Relaxed structures: Fm-3m Ca(111) on P-6m2 TaN(10-10)

3 cells of Ca(111) on 5 of TaN(10-10), with [10-1] along [1-213]; the film is strained by +4.8% and +0.5% in the plane and −0.7% along its normal. The learned potential PET-MAD placed the film on the substrate, for up to three pairs of terminations. DFT then relaxed up to 6 Å on each side of the interface, with the rest of the substrate held and the rest of the film rigid, and the same atoms of each slab alone.

The interface (Ca12N25Ta25), relaxed in r2SCAN+rVV10:
62
Lattice="2.8808 2.9305 0 -8.6423 5.861 0 0 0 35.84" pbc="T T F"
Ta 0.001 0.002 6.691
Ta -2.88 2.932 6.691
Ta 0.001 2.932 6.691
Ta -5.761 5.863 6.691
Ta -2.88 5.863 6.691
N -1.442 1.467 7.526
N 1.439 1.467 7.526
N -4.322 4.397 7.526
N -1.442 4.397 7.526
N -4.322 7.328 7.526
Ta 0.002 1.465 9.209
Ta -5.76 4.396 9.209
Ta -2.879 4.396 9.209
Ta 0.002 4.396 9.209
Ta -5.76 7.327 9.209
N -1.443 2.929 10.06
N 1.438 2.929 10.06
N -7.205 5.86 10.06
N -4.324 5.86 10.06
N -1.443 5.86 10.06
Ta 0 0 11.743
Ta -2.881 2.93 11.743
Ta 0 2.93 11.743
Ta -5.761 5.861 11.743
Ta -2.881 5.861 11.743
N -1.44 1.465 12.589
N 1.44 1.465 12.589
N -4.321 4.396 12.589
N -1.44 4.396 12.589
N -4.321 7.326 12.589
Ta 0.001 1.469 14.283
Ta -5.759 4.395 14.288
Ta -2.883 4.393 14.29
Ta -0.003 4.393 14.288
Ta -5.757 7.33 14.281
N -1.45 2.922 15.135
N 1.443 2.934 15.129
N -7.191 5.869 15.126
N -4.316 5.862 15.135
N -1.447 5.857 15.14
Ta -2.901 2.901 16.827
Ta -0.01 2.92 16.833
Ta -8.617 5.878 16.806
Ta -5.749 5.896 16.815
Ta -2.887 5.851 16.848
N -1.444 1.436 17.6
N 1.469 1.506 17.58
N -4.339 4.393 17.609
N -1.468 4.359 17.561
N -4.296 7.359 17.577
Ca 1.678 2.831 19.714
Ca -5.904 4.659 19.689
Ca -2.066 3.873 19.793
Ca -0.446 2.074 22.917
Ca -4.285 3.065 22.936
Ca -5.244 6.949 22.891
Ca 0.276 4.233 26.076
Ca -3.565 5.21 26.076
Ca -7.406 6.186 26.076
Ca 1.924 2.502 29.158
Ca -1.917 3.479 29.158
Ca -5.758 4.456 29.158

The strained slab of Fm-3m Ca(111) alone (Ca12), relaxed in r2SCAN+rVV10:
12
Lattice="2.8808 2.9305 0 -8.6423 5.861 0 0 0 22.4" pbc="T T F"
Ca 1.732 2.854 6.535
Ca -2.109 3.83 6.532
Ca -5.948 4.811 6.534
Ca -0.448 2.1 9.62
Ca -4.291 3.074 9.621
Ca -5.249 6.986 9.622
Ca 0.248 4.282 12.785
Ca -3.593 5.259 12.785
Ca -7.434 6.236 12.785
Ca 1.896 2.551 15.867
Ca -1.945 3.528 15.867
Ca -5.786 4.505 15.867
